Relaxed point defects in Bi2AsS2 (C2/m)

Each is one defect in a periodic cell, named by the atoms that it adds and removes. Nearby atoms may have rearranged, and its site needn't be the most stable one. Unless it was free, the lattice is the bulk crystal's, which may come from another functional.

One interstitial As atom (As11Bi20S20, charge -1), loosely relaxed in r2SCAN+rVV10:
51
Lattice="10.8403 0 -0.073 5.4202 -10.1429 -0.0365 4.8734 0 -11.727" pbc="T T T"
As 11.393 -10.106 -11.739
As 16.848 -8.049 -11.741
As 16.828 -3.967 -11.72
Bi 11.988 -8.031 -9.988
Bi 17.273 -10.111 -9.913
Bi 17.342 -6.015 -9.897
Bi 11.858 -3.939 -9.936
Bi 6.404 -1.936 -9.784
S 14.767 -10.105 -9.057
S 9.279 -3.897 -9.056
S 9.479 -8.042 -8.975
S 14.859 -6.014 -9.006
S 14.758 -1.947 -9.002
Bi 9.23 -5.932 -7.17
As 11.892 -5.352 -7.226
Bi 14.953 -8.048 -7.122
S 12.279 -7.517 -7.051
Bi 14.744 -3.97 -7.126
Bi 9.218 -1.939 -7.104
Bi 9.295 -9.954 -7.044
S 17.603 -8.056 -6.796
S 11.781 -1.953 -6.799
S 6.472 -3.958 -6.739
S 6.407 -0.204 -6.606
S 14.768 -6.078 -5.063
S 14.707 -10.052 -5.008
S 9.438 -8.012 -5.007
S 9.226 -3.972 -4.948
S 3.757 -2.03 -4.867
Bi 17.264 -10.109 -4.734
Bi 6.472 -6.069 -4.663
Bi 11.793 -3.973 -4.686
Bi 6.317 -2.112 -4.592
Bi 11.953 -8.318 -4.512
S 6.27 -8.053 -2.766
S 11.698 -6.033 -2.829
S 11.608 -1.892 -2.756
S 6.194 -4.117 -2.696
S 6.202 -0.121 -2.6
Bi 14.585 -8.03 -2.067
Bi 9.188 -5.994 -2.095
Bi 9.056 -10.096 -2.028
Bi 3.645 -3.999 -1.98
Bi 9.091 -1.928 -2.04
As 14.958 -10.053 -0.2
As 9.569 -8.023 -0.224
As 9.549 -3.986 -0.202
As 4.123 -6.019 -0.127
As 6.531 -5.983 -0.053
As 4.078 -1.955 -0.134
As 6.485 -1.915 -0.077

One interstitial As atom (As11Bi20S20, charge -3), loosely relaxed in r2SCAN+rVV10:
51
Lattice="10.8403 0 -0.073 5.4202 -10.1429 -0.0365 4.8734 0 -11.727" pbc="T T T"
As 16.873 -4.027 -11.758
As 11.41 -10.111 -11.678
As 16.844 -8.105 -11.729
As 11.453 -6.113 -11.74
Bi 11.929 -3.98 -10.003
Bi 17.291 -6.069 -9.882
Bi 17.195 -10.107 -9.81
Bi 11.859 -8.093 -9.816
Bi 6.407 -2.002 -9.785
S 14.794 -6.095 -9.067
S 9.391 -4.016 -9.055
S 9.331 -8.104 -8.976
S 14.742 -2.034 -9.032
S 9.25 -0.033 -9.015
Bi 14.89 -4.095 -7.151
Bi 9.217 -10.112 -7.058
Bi 14.64 -8.11 -7.05
Bi 9.297 -2.086 -7.127
S 11.936 -6.701 -6.957
Bi 9.285 -6.095 -6.987
As 12.163 -4.338 -7.048
S 11.852 -1.722 -7.041
S 17.314 -8.071 -6.9
S 6.387 -0.074 -6.81
S 6.871 -4.015 -6.69
S 14.798 -6.104 -5.086
S 14.717 -10.053 -5.012
S 9.303 -8.101 -5.015
S 3.892 -2.068 -4.968
S 9.525 -4.047 -4.877
Bi 17.329 -10.041 -4.842
Bi 6.586 -6.114 -4.806
Bi 11.95 -8.35 -4.74
Bi 6.501 -2.116 -4.738
Bi 12.076 -4.051 -4.331
S 6.338 -8.095 -2.818
S 11.77 -6.267 -2.769
S 6.388 -4.054 -2.791
S 11.7 -1.752 -2.759
S 6.281 -0.076 -2.715
Bi 14.642 -8.101 -2.154
Bi 9.16 -10.105 -2.061
Bi 9.235 -6.084 -2.135
Bi 9.181 -1.903 -2.104
Bi 3.883 -4.01 -2.018
As 9.599 -4.007 -0.3
As 14.97 -10.072 -0.195
As 9.563 -8.059 -0.193
As 4.178 -6.073 -0.188
As 4.14 -1.97 -0.151
As 6.55 -1.887 -0.053

One interstitial As atom (As11Bi20S20, charge +2, atomic moments summing to 0.7 μB), loosely relaxed in r2SCAN+rVV10:
51
Lattice="10.8403 0 -0.073 5.4202 -10.1429 -0.0365 4.8734 0 -11.727" pbc="T T T"
As 16.943 -4.134 -11.756
As 11.706 -10.12 -11.734
As 16.894 -8.1 -11.65
As 11.443 -6.106 -11.685
As 11.385 -2.011 -11.616
As 13.983 -1.787 -10.373
Bi 7.087 -2.094 -10.087
Bi 11.894 -8.107 -9.802
Bi 17.29 -6.073 -9.784
Bi 11.786 -4.096 -9.784
Bi 17.096 -10.12 -9.736
S 14.605 -10.141 -8.978
S 9.362 -8.168 -9.005
S 14.771 -6.104 -9.01
S 9.326 -4.083 -8.955
S 4.639 -1.919 -8.689
Bi 14.634 -8.123 -7.125
Bi 9.256 -6.122 -7.12
Bi 9.247 -10.027 -6.989
Bi 14.702 -4.158 -7.04
Bi 9.237 -2.041 -6.998
S 17.187 -8.141 -6.886
S 11.801 -6.118 -6.892
S 11.786 -1.992 -6.876
S 11.793 -10.093 -6.731
S 6.4 -4.115 -6.744
S 14.666 -6.068 -5.025
S 9.258 -4.084 -4.987
S 9.213 -0.03 -4.959
S 9.266 -8.126 -4.944
S 3.801 -2.049 -4.907
Bi 17.175 -10.133 -4.774
Bi 11.807 -4.105 -4.775
Bi 11.841 -8.143 -4.709
Bi 6.335 -2.024 -4.668
Bi 6.397 -6.118 -4.639
S 11.628 -6.068 -2.858
S 11.718 -2.085 -2.903
S 11.687 -10.128 -2.826
S 6.141 -8.129 -2.754
S 6.255 -4.083 -2.782
Bi 9.127 -10.003 -2.157
Bi 9.224 -2.116 -2.216
Bi 3.711 -4.14 -2.099
Bi 9.13 -6.092 -2.028
Bi 14.422 -8.034 -1.895
As 4.176 -2.008 -0.401
As 9.882 -0.132 -0.34
As 9.621 -8.086 -0.184
As 4.159 -6.009 -0.061
As 9.674 -3.956 -0.137

One interstitial As atom (As11Bi20S20, charge -2, atomic moments summing to 0.7 μB), relaxed in r2SCAN+rVV10:
51
Lattice="10.8403 0 -0.073 5.4202 -10.1429 -0.0365 4.8734 0 -11.727" pbc="T T T"
As 16.885 -4.029 -11.769
As 11.42 -10.111 -11.689
As 16.847 -8.109 -11.738
As 11.457 -6.11 -11.744
Bi 11.958 -3.984 -10.005
Bi 17.313 -6.072 -9.898
Bi 17.233 -10.112 -9.832
Bi 11.884 -8.093 -9.833
Bi 6.443 -2.005 -9.805
S 14.808 -6.103 -9.083
S 9.421 -4.024 -9.061
S 9.349 -8.115 -8.994
S 14.774 -2.039 -9.047
S 9.288 -0.02 -9.015
Bi 14.917 -4.095 -7.159
Bi 9.248 -10.138 -7.106
Bi 14.673 -8.101 -7.11
Bi 9.305 -2.085 -7.133
S 11.93 -6.66 -6.963
Bi 9.319 -6.08 -7.042
As 12.184 -4.289 -7.042
S 11.858 -1.695 -7.026
S 17.303 -8.054 -6.89
S 6.399 -0.062 -6.815
S 6.897 -4.038 -6.689
S 14.797 -6.082 -5.082
S 14.698 -10.07 -5.028
S 9.274 -8.124 -5.026
S 3.911 -2.096 -4.987
S 9.525 -4.055 -4.889
Bi 17.279 -10.034 -4.803
Bi 6.547 -6.092 -4.758
Bi 11.88 -8.34 -4.707
Bi 6.489 -2.117 -4.72
Bi 12.062 -4.054 -4.322
S 6.286 -8.09 -2.8
S 11.742 -6.276 -2.767
S 6.369 -4.057 -2.78
S 11.684 -1.753 -2.756
S 6.241 -0.078 -2.72
Bi 14.601 -8.097 -2.106
Bi 9.206 -6.081 -2.109
Bi 9.168 -1.917 -2.085
Bi 9.11 -10.11 -2.033
Bi 3.855 -4.016 -2.003
As 9.609 -4.012 -0.284
As 14.979 -10.087 -0.185
As 9.564 -8.063 -0.182
As 4.18 -6.067 -0.163
As 4.148 -1.979 -0.142
As 6.557 -1.895 -0.058

One interstitial S atom (As10Bi20S21, charge +2), loosely relaxed in r2SCAN+rVV10:
51
Lattice="10.8403 0 -0.073 5.4202 -10.1429 -0.0365 4.8734 0 -11.727" pbc="T T T"
As 16.91 -8.047 -11.732
As 17.164 -4.119 -11.708
As 11.488 -6.017 -11.552
As 11.455 -2.066 -11.594
S 14.021 -2.635 -10.432
Bi 7.056 -1.913 -10.116
Bi 17.359 -10.094 -9.892
Bi 11.921 -8.142 -9.818
Bi 17.253 -6.11 -9.747
Bi 11.634 -4.035 -9.592
S 9.391 -8.066 -9.004
S 14.719 -6.073 -9.047
S 9.455 0.001 -8.992
S 9.107 -4.063 -8.938
S 15.367 -2.321 -8.949
Bi 14.697 -8.14 -7.184
Bi 9.334 -10.01 -7.091
Bi 9.234 -6.074 -7.083
S 17.241 -8.061 -6.967
Bi 14.628 -4.206 -7.015
Bi 9.248 -2.007 -7.02
S 11.856 -10.121 -6.877
S 11.79 -6.043 -6.856
S 11.804 -2.04 -6.873
S 6.351 -4.083 -6.744
S 14.724 -10.12 -4.984
S 9.286 -8.217 -5.043
S 14.692 -6.123 -4.991
S 9.212 -4.025 -4.992
S 3.798 -2.016 -4.957
Bi 11.871 -0.013 -4.813
Bi 11.867 -8.098 -4.68
Bi 6.424 -6.068 -4.718
Bi 11.749 -4.125 -4.711
Bi 6.33 -2.047 -4.726
S 11.743 -10.107 -2.854
S 11.476 -6.11 -2.853
S 11.748 -1.954 -2.918
S 6.377 -8.09 -2.814
S 6.276 -4.051 -2.828
Bi 9.238 -1.805 -2.265
Bi 9.19 -10.04 -2.159
Bi 14.672 -8.023 -2.107
Bi 3.758 -4.122 -2.083
Bi 8.878 -6.177 -1.82
As 9.994 -3.885 -0.48
As 4.234 -1.989 -0.372
As 15.068 -10.072 -0.291
As 6.651 -10.036 -0.099
As 9.613 -8.183 -0.096
As 4.215 -6.05 -0.123

One interstitial S atom (As10Bi20S21, charge +4), relaxed in r2SCAN+rVV10:
51
Lattice="10.8403 0 -0.073 5.4202 -10.1429 -0.0365 4.8734 0 -11.727" pbc="T T T"
As 16.886 -8.031 -11.69
As 11.45 -6.087 -11.712
As 11.336 -1.995 -11.577
S 6.941 -1.957 -11.277
Bi 11.864 -8.22 -9.962
Bi 17.261 -10.061 -9.812
Bi 17.289 -5.96 -9.832
Bi 11.828 -4.091 -9.811
S 14.772 -6.059 -9.055
S 9.366 -8.158 -9.045
S 9.349 -4.046 -8.97
S 14.886 -2.056 -8.977
S 9.353 -0.024 -8.977
Bi 6.557 -2.124 -8.525
Bi 14.696 -8.151 -7.214
Bi 9.294 -6.093 -7.181
Bi 9.184 -10.084 -7.082
Bi 14.547 -4.131 -7.086
Bi 9.461 -2.025 -6.954
S 17.242 -8.097 -6.913
S 11.845 -6.098 -6.887
S 6.37 -0.011 -6.882
S 11.967 -2.011 -6.811
S 6.323 -4.144 -6.741
S 14.695 -10.129 -5.027
S 9.329 -8.141 -4.958
S 14.683 -6.086 -4.97
S 9.245 -4.092 -5
S 3.847 -2.023 -4.94
Bi 11.88 -8.002 -4.696
Bi 6.396 -6.197 -4.65
Bi 11.777 -4.082 -4.73
Bi 11.809 -0.004 -4.699
Bi 6.37 -2.049 -4.597
S 11.745 -10.11 -2.858
S 11.64 -2.038 -2.889
S 11.679 -6.084 -2.833
S 6.252 -4.082 -2.791
S 6.248 -8.146 -2.71
Bi 9.213 -9.866 -2.337
Bi 3.707 -4.34 -2.287
Bi 9.129 -2.027 -2.154
Bi 14.467 -8.167 -1.957
Bi 9.112 -6.015 -1.97
As 4.197 -2.036 -0.691
As 6.535 -9.947 -0.476
As 12.012 -4.119 -0.291
As 9.61 -8.092 -0.205
As 9.612 -3.925 -0.181
As 9.582 -0.114 -0.179
As 4.166 -6.081 -0.148

One interstitial S atom (As10Bi20S21, charge -2), loosely relaxed in r2SCAN+rVV10:
51
Lattice="10.8403 0 -0.073 5.4202 -10.1429 -0.0365 4.8734 0 -11.727" pbc="T T T"
As 11.444 -10.122 -11.732
As 16.892 -8.05 -11.718
As 11.463 -6.02 -11.746
As 16.884 -4.005 -11.72
Bi 17.274 -10.121 -9.896
Bi 11.896 -8.079 -9.913
Bi 11.867 -3.937 -9.93
Bi 17.36 -6.03 -9.836
Bi 6.449 -1.967 -9.794
S 9.371 -8.111 -9.035
S 14.868 -6.038 -9.002
S 9.33 -4.006 -9.026
S 14.793 -1.937 -9.033
S 9.363 -0.055 -9.031
Bi 9.299 -10.039 -7.129
Bi 14.742 -8.073 -7.085
S 12.096 -5.023 -7.124
Bi 14.777 -4.043 -7.1
Bi 9.302 -2.084 -7.15
S 12.047 -7.076 -7.017
S 17.397 -8.109 -6.883
Bi 9.261 -6.082 -6.936
S 11.85 -10.134 -6.796
S 6.606 -3.972 -6.779
S 11.861 -1.959 -6.821
S 14.788 -6.08 -5.148
S 14.703 -10.07 -4.971
S 9.363 -8.056 -4.932
Bi 6.635 -6.075 -4.926
S 9.412 -4.07 -4.949
S 3.868 -1.983 -4.903
Bi 17.265 -10.039 -4.776
Bi 6.418 -2.087 -4.674
Bi 11.95 -8.281 -4.554
Bi 11.966 -3.89 -4.605
S 6.353 -8.043 -2.83
S 11.765 -6.044 -2.82
S 6.308 -4.058 -2.823
S 11.655 -1.888 -2.793
S 6.282 -0.092 -2.636
Bi 14.681 -8.054 -2.135
Bi 9.244 -6.025 -2.108
Bi 9.13 -1.957 -2.062
Bi 9.129 -10.083 -2.016
Bi 3.799 -4.011 -2.05
As 15.012 -10.069 -0.238
As 9.612 -8.028 -0.187
As 4.184 -6.032 -0.185
As 9.599 -4.006 -0.213
As 4.137 -1.985 -0.168
As 6.548 -1.931 -0.085

One interstitial S atom (As10Bi20S21, charge -4), loosely relaxed in r2SCAN+rVV10:
51
Lattice="10.8403 0 -0.073 5.4202 -10.1429 -0.0365 4.8734 0 -11.727" pbc="T T T"
As 11.452 -10.129 -11.664
As 16.838 -8.078 -11.671
As 11.419 -6.13 -11.729
As 16.816 -4.077 -11.691
Bi 11.817 -4.032 -9.967
Bi 11.885 -8.111 -9.792
Bi 17.195 -6.064 -9.758
Bi 6.427 -2.042 -9.768
Bi 11.901 -0.01 -9.835
S 9.088 -4.077 -9.328
S 9.339 -8.187 -9.047
S 14.703 -6.091 -8.957
S 14.794 -2.084 -9.009
S 9.378 -0.086 -9.028
Bi 9.302 -2.181 -7.268
Bi 9.377 -6.133 -7.172
Bi 14.62 -8.197 -7.034
S 11.115 -4.057 -7.04
Bi 14.558 -4.114 -6.964
Bi 3.897 -0.089 -7.042
S 12.025 -6.72 -6.943
S 12.224 -1.364 -6.883
S 17.272 -7.978 -6.831
S 6.357 -4.06 -6.842
S 6.592 -0.116 -6.777
S 9.297 -8.095 -5.023
S 14.74 -6.076 -5.018
S 9.381 -0.045 -4.983
Bi 6.578 -6.053 -4.855
S 3.976 -2.046 -4.918
Bi 17.371 -9.957 -4.797
Bi 11.943 -8.259 -4.788
Bi 6.545 -2.071 -4.709
Bi 11.814 -4.015 -4.422
S 9.247 -3.98 -4.349
S 6.301 -7.922 -2.77
S 11.706 -6.203 -2.812
S 6.35 -4.04 -2.765
S 6.306 -0.105 -2.751
S 11.756 -1.844 -2.746
Bi 14.636 -8.082 -2.127
Bi 9.15 -6.073 -2.111
Bi 9.195 -1.956 -2.085
Bi 9.181 -10.1 -2.042
Bi 3.841 -4.042 -2.039
As 15.021 -10.076 -0.21
As 9.558 -8.09 -0.165
As 4.137 -6.066 -0.155
As 9.54 -4.027 -0.229
As 4.148 -1.99 -0.173
As 6.559 -1.97 -0.054

One interstitial S atom (As10Bi20S21, charge +3, atomic moments summing to 0.6 μB), loosely relaxed in r2SCAN+rVV10:
51
Lattice="10.8403 0 -0.073 5.4202 -10.1429 -0.0365 4.8734 0 -11.727" pbc="T T T"
As 16.876 -8.024 -11.702
As 11.443 -6.098 -11.705
As 11.613 -1.996 -11.623
S 6.665 -1.933 -11.278
Bi 11.863 -8.239 -9.966
Bi 17.288 -5.94 -9.865
Bi 17.328 -10.05 -9.824
Bi 11.922 -4.098 -9.822
S 14.781 -6.062 -9.053
S 9.371 -8.157 -9.046
S 9.401 -4.015 -9.001
S 14.85 -2.08 -8.96
S 9.389 -0.061 -9.009
Bi 6.535 -2.143 -8.594
Bi 14.697 -8.161 -7.209
Bi 9.294 -6.074 -7.194
Bi 9.176 -10.086 -7.084
Bi 14.539 -4.15 -7.075
Bi 9.471 -2.022 -7.003
S 17.243 -8.1 -6.921
S 11.843 -6.1 -6.888
S 6.366 -0.03 -6.909
S 11.976 -2.014 -6.803
S 6.316 -4.153 -6.734
S 14.707 -10.125 -5.038
S 9.296 -8.139 -5.007
S 14.653 -6.128 -5.006
S 9.255 -4.102 -5.018
S 3.862 -2.022 -4.939
Bi 11.832 -7.997 -4.711
Bi 6.36 -6.201 -4.675
Bi 11.784 -4.074 -4.701
Bi 11.823 -0.001 -4.673
Bi 6.39 -2.051 -4.63
S 11.765 -10.106 -2.873
S 11.623 -2.036 -2.882
S 11.641 -6.093 -2.836
S 6.291 -4.087 -2.815
S 6.227 -8.135 -2.721
Bi 9.273 -10.057 -2.169
Bi 3.789 -4.124 -2.126
Bi 9.061 -2.015 -2.132
Bi 14.452 -8.087 -2.016
Bi 9.068 -6.09 -2.016
As 6.477 -9.952 -0.479
As 4.368 -2.018 -0.368
As 11.941 -4.089 -0.306
As 9.6 -8.107 -0.189
As 9.54 -3.988 -0.231
As 9.52 -0.046 -0.229
As 4.162 -6.052 -0.14

One interstitial S atom (As10Bi20S21, charge -1, atomic moments summing to 0.7 μB), loosely relaxed in r2SCAN+rVV10:
51
Lattice="10.8403 0 -0.073 5.4202 -10.1429 -0.0365 4.8734 0 -11.727" pbc="T T T"
As 11.442 -10.124 -11.743
As 16.892 -8.062 -11.734
As 11.466 -6.017 -11.748
As 16.889 -4 -11.73
Bi 17.308 -10.127 -9.916
Bi 11.942 -8.083 -9.939
Bi 17.379 -6.037 -9.871
Bi 11.897 -3.935 -9.936
Bi 6.484 -1.965 -9.807
S 9.404 -8.113 -9.053
S 14.892 -6.049 -9.017
S 9.362 -4.005 -9.034
S 14.824 -1.956 -9.036
S 9.395 -0.029 -9.022
Bi 9.301 -10.051 -7.128
Bi 14.806 -8.085 -7.125
Bi 9.286 -6.077 -7.084
S 12.142 -5.031 -7.139
Bi 14.844 -4.031 -7.131
Bi 9.298 -2.061 -7.129
S 12.088 -7.087 -7.022
S 17.442 -8.077 -6.856
S 11.851 -10.129 -6.778
S 6.637 -3.994 -6.774
S 11.855 -1.945 -6.803
S 14.81 -6.07 -5.107
S 14.696 -10.071 -4.997
S 9.326 -8.073 -4.962
S 9.37 -4.062 -4.979
S 3.863 -2.004 -4.926
Bi 17.25 -10.042 -4.767
Bi 6.548 -6.064 -4.774
Bi 6.41 -2.069 -4.667
Bi 11.911 -3.878 -4.608
Bi 11.881 -8.266 -4.536
S 6.301 -8.04 -2.8
S 11.736 -6.03 -2.816
S 6.276 -4.055 -2.798
S 11.643 -1.89 -2.791
S 6.251 -0.103 -2.646
Bi 14.623 -8.054 -2.093
Bi 9.219 -6.019 -2.078
Bi 9.119 -1.967 -2.057
Bi 9.095 -10.096 -2.016
Bi 3.75 -4.014 -2.017
As 15.01 -10.085 -0.231
As 9.61 -8.043 -0.194
As 4.184 -6.032 -0.159
As 9.606 -4 -0.2
As 4.135 -1.982 -0.158
As 6.546 -1.935 -0.089

Bi in place of one As atom (As9Bi21S20, charge +2), relaxed in r2SCAN+rVV10:
50
Lattice="10.8403 0 -0.073 5.4202 -10.1429 -0.0365 4.8734 0 -11.727" pbc="T T T"
As 16.902 -8.135 -11.748
As 16.908 -4.087 -11.725
As 11.502 -2.083 -11.699
As 11.473 -6.15 -11.645
Bi 17.314 -6.101 -9.861
Bi 11.916 -4.05 -9.796
Bi 11.952 -0.002 -9.848
Bi 6.513 -2.106 -9.677
Bi 11.895 -7.999 -9.621
S 9.382 -8.114 -8.961
S 14.815 -6.091 -9.017
S 9.412 -4.061 -8.993
S 14.843 -2.046 -9.015
S 9.435 -0.005 -9.004
Bi 14.764 -8.126 -7.131
Bi 9.273 -6.063 -7.098
Bi 14.715 -4.055 -7.113
Bi 9.33 -1.999 -7.124
Bi 3.886 -0.011 -7.043
S 17.303 -8.109 -6.902
S 11.834 -6.079 -6.924
S 11.873 -2.027 -6.871
S 6.42 -4.072 -6.798
S 6.436 -0.004 -6.836
S 9.293 -8.129 -4.964
S 14.704 -6.101 -5
S 9.295 -0.013 -4.967
S 9.272 -4.052 -4.949
S 3.885 -2.023 -4.899
Bi 11.844 -8.095 -4.788
Bi 6.412 -6.104 -4.676
Bi 11.814 -4.063 -4.727
Bi 6.441 -2.07 -4.737
Bi 11.837 0.001 -4.73
S 11.863 -10.112 -2.887
S 11.704 -6.087 -2.855
S 6.258 -8.118 -2.81
S 6.306 -4.062 -2.812
S 11.727 -2.023 -2.832
Bi 9.385 -10.109 -2.137
Bi 14.558 -8.075 -2.119
Bi 9.186 -2.054 -2.056
Bi 9.202 -6.07 -2.018
Bi 3.805 -4.059 -2.008
As 14.901 -10.089 -0.263
As 4.245 -1.976 -0.169
As 9.631 -8.072 -0.146
As 4.205 -6.056 -0.104
As 9.637 -4.014 -0.141
Bi 1.303 -0.032 -0.085

Bi in place of one As atom (As9Bi21S20, charge +1, atomic moments summing to 0.7 μB), relaxed in r2SCAN+rVV10:
50
Lattice="10.8403 0 -0.073 5.4202 -10.1429 -0.0365 4.8734 0 -11.727" pbc="T T T"
As 16.921 -8.114 -11.739
As 16.916 -4.085 -11.712
As 11.498 -2.062 -11.696
As 11.488 -6.108 -11.646
Bi 17.351 -6.104 -9.864
Bi 11.967 -0.004 -9.87
Bi 11.94 -4.045 -9.815
Bi 11.922 -7.997 -9.66
Bi 6.527 -2.135 -9.685
S 9.406 -8.116 -8.973
S 14.844 -6.093 -9.019
S 9.432 -4.06 -8.993
S 14.854 -2.054 -9.011
S 9.444 0 -9.005
Bi 14.758 -8.123 -7.142
Bi 9.276 -6.064 -7.104
Bi 14.71 -4.065 -7.119
Bi 9.326 -2 -7.131
Bi 3.886 -0.01 -7.055
S 17.296 -8.11 -6.885
S 11.831 -6.064 -6.886
S 11.867 -2.021 -6.854
S 6.414 -4.071 -6.785
S 6.435 0 -6.829
S 9.297 -8.13 -4.981
S 14.706 -6.103 -5.007
S 9.267 -4.055 -4.972
S 9.294 -0.011 -4.98
S 3.884 -2.027 -4.923
Bi 11.846 -8.095 -4.778
Bi 6.413 -6.104 -4.671
Bi 11.809 -4.059 -4.723
Bi 6.438 -2.068 -4.732
Bi 11.834 -0.003 -4.721
S 11.837 -10.118 -2.883
S 11.693 -6.083 -2.857
S 6.251 -8.116 -2.806
S 6.287 -4.059 -2.812
S 11.702 -2.025 -2.831
Bi 9.352 -10.115 -2.124
Bi 14.548 -8.073 -2.096
Bi 9.19 -6.071 -2.004
Bi 3.78 -4.053 -1.995
Bi 9.158 -2.053 -2.048
As 14.891 -10.116 -0.269
As 9.646 -8.102 -0.17
As 4.231 -1.99 -0.168
As 4.21 -6.066 -0.116
As 9.636 -4.03 -0.149
Bi 1.302 -0.009 -0.038

Bi in place of one S atom (As10Bi21S19, charge +1), relaxed in r2SCAN+rVV10:
50
Lattice="10.8403 0 -0.073 5.4202 -10.1429 -0.0365 4.8734 0 -11.727" pbc="T T T"
As 16.895 -8.034 -11.66
As 11.498 -6.141 -11.735
As 11.321 -1.887 -11.692
As 16.928 -4.073 -11.636
As 6.077 -0.001 -11.587
Bi 12.04 -4.087 -9.974
Bi 17.348 -10.067 -9.834
Bi 11.941 -8.113 -9.805
Bi 17.304 -6.044 -9.719
Bi 6.537 -2.025 -9.745
S 9.414 -8.119 -8.999
S 14.762 -6.097 -9.01
S 9.518 -4.091 -9.011
S 14.829 -2.054 -9.02
S 9.425 -0.005 -8.994
Bi 9.228 -6.072 -7.176
Bi 14.719 -8.141 -7.131
Bi 14.778 -4.05 -7.132
Bi 9.323 -2.052 -7.107
Bi 3.906 -0.041 -7.073
S 6.48 -4.172 -6.974
S 17.268 -8.131 -6.919
S 11.877 -2.019 -6.867
S 11.862 -10.104 -6.823
S 11.848 -6.136 -6.839
S 9.237 -8.095 -4.993
S 14.702 -6.129 -5.014
S 9.342 -4.059 -5.017
S 3.905 -2.025 -4.965
S 9.325 -0.047 -4.992
Bi 11.757 -7.954 -4.874
Bi 17.296 -10.14 -4.838
Bi 11.893 -4.014 -4.76
Bi 6.407 -6.104 -4.67
Bi 6.463 -2.114 -4.692
S 11.718 -6.045 -2.876
S 11.9 -2.029 -2.879
S 6.306 -8.115 -2.84
S 6.284 -4.094 -2.798
Bi 6.672 -0.199 -2.294
Bi 9.421 -2.081 -2.114
Bi 14.646 -8.081 -2.036
Bi 9.208 -6.083 -2.044
Bi 3.75 -4.063 -1.973
Bi 9.054 -10.059 -1.941
As 9.658 -4.064 -0.187
As 9.65 -0.034 -0.203
As 9.603 -8.048 -0.111
As 4.22 -6.036 -0.076
As 4.033 -2.007 -0.102

Bi in place of one S atom (As10Bi21S19, charge -1), loosely relaxed in r2SCAN+rVV10:
50
Lattice="10.8403 0 -0.073 5.4202 -10.1429 -0.0365 4.8734 0 -11.727" pbc="T T T"
As 16.894 -8.078 -11.701
As 11.529 -6.065 -11.638
As 16.943 -4.099 -11.634
As 11.454 -2.049 -11.626
As 6.062 -0.006 -11.594
Bi 17.364 -10.127 -9.87
Bi 11.958 -8.116 -9.797
Bi 11.976 -4.049 -9.771
Bi 17.334 -6.102 -9.736
Bi 6.53 -2.035 -9.744
S 14.853 -10.123 -9.017
S 9.427 -8.11 -9.001
S 14.793 -6.149 -9.017
S 9.433 -4.018 -9.021
S 14.832 -2.027 -9.049
Bi 14.742 -4.05 -7.184
Bi 9.331 -10.132 -7.111
Bi 14.687 -8.118 -7.099
Bi 9.297 -6.076 -7.139
Bi 9.285 -2.031 -7.117
S 11.821 -5.941 -6.988
S 6.444 -4.17 -7.034
S 17.241 -8.131 -6.868
S 11.839 -1.993 -6.86
S 6.448 -0.008 -6.866
S 9.339 -8.096 -5.045
S 14.725 -6.074 -5.038
S 9.29 -4.037 -5.009
S 3.858 -2.049 -5.001
S 9.329 -0.021 -4.95
Bi 11.844 -4.085 -4.806
Bi 11.886 -8.128 -4.737
Bi 6.429 -6.066 -4.734
Bi 6.416 -2.081 -4.708
Bi 11.882 -0.021 -4.747
S 11.718 -6.07 -2.897
S 11.777 -2.054 -2.862
S 6.368 -8.071 -2.847
S 6.267 -4.076 -2.823
Bi 6.564 -0.012 -2.518
Bi 14.713 -8.061 -2.068
Bi 9.209 -6.092 -2.012
Bi 9.287 -2.074 -2.037
Bi 3.756 -4.059 -1.92
Bi 3.669 -0.012 -1.897
As 15.052 -10.139 -0.236
As 9.598 -8.094 -0.132
As 4.25 -6.075 -0.069
As 9.666 -4.082 -0.134
As 4.163 -2.045 -0.044

As in place of one Bi atom (As11Bi19S20, charge -2), loosely relaxed in r2SCAN+rVV10:
50
Lattice="10.8403 0 -0.073 5.4202 -10.1429 -0.0365 4.8734 0 -11.727" pbc="T T T"
As 16.937 -8.178 -11.761
As 11.492 -6.136 -11.681
As 16.914 -4.103 -11.743
As 11.542 -2.094 -11.729
Bi 12.064 -8.215 -9.895
Bi 17.465 -6.125 -9.929
Bi 12.041 -4.103 -9.877
Bi 6.602 -2.041 -9.864
Bi 12.135 -0.059 -9.943
S 14.91 -2.035 -9.051
S 9.513 -8.14 -9.014
S 14.918 -6.125 -9.025
S 9.476 -4.041 -9.005
S 9.508 -0.022 -8.994
Bi 14.756 -8.14 -7.162
Bi 14.743 -4.059 -7.165
Bi 9.313 -10.128 -7.132
Bi 9.336 -6.083 -7.134
Bi 9.332 -2.001 -7.134
S 17.296 -8.109 -6.857
S 11.874 -6.091 -6.835
S 6.438 -4.05 -6.782
S 11.874 -2.036 -6.812
S 6.433 0 -6.784
S 9.253 -8.13 -5.026
S 14.688 -6.103 -5.046
S 9.266 -4.095 -5.008
S 3.85 -2.058 -4.976
S 9.322 -0.025 -4.969
Bi 11.794 -8.185 -4.666
Bi 6.39 -6.131 -4.682
Bi 11.805 -4.088 -4.706
Bi 6.384 -2.049 -4.632
Bi 11.881 -0.054 -4.623
S 6.223 -8.123 -2.798
S 11.617 -6.109 -2.839
S 6.208 -4.06 -2.793
S 11.664 -2.056 -2.809
S 6.152 -0.005 -2.742
Bi 14.486 -8.09 -2.047
Bi 9.052 -6.137 -1.994
Bi 3.639 -3.925 -1.964
Bi 9.042 -1.984 -1.982
As 9.224 -10.131 -1.74
As 15.017 -10.094 -0.213
As 9.605 -8.217 -0.191
As 4.174 -6.012 -0.159
As 9.579 -4.062 -0.18
As 4.172 -1.849 -0.133
As 1.29 -0.063 -0.051
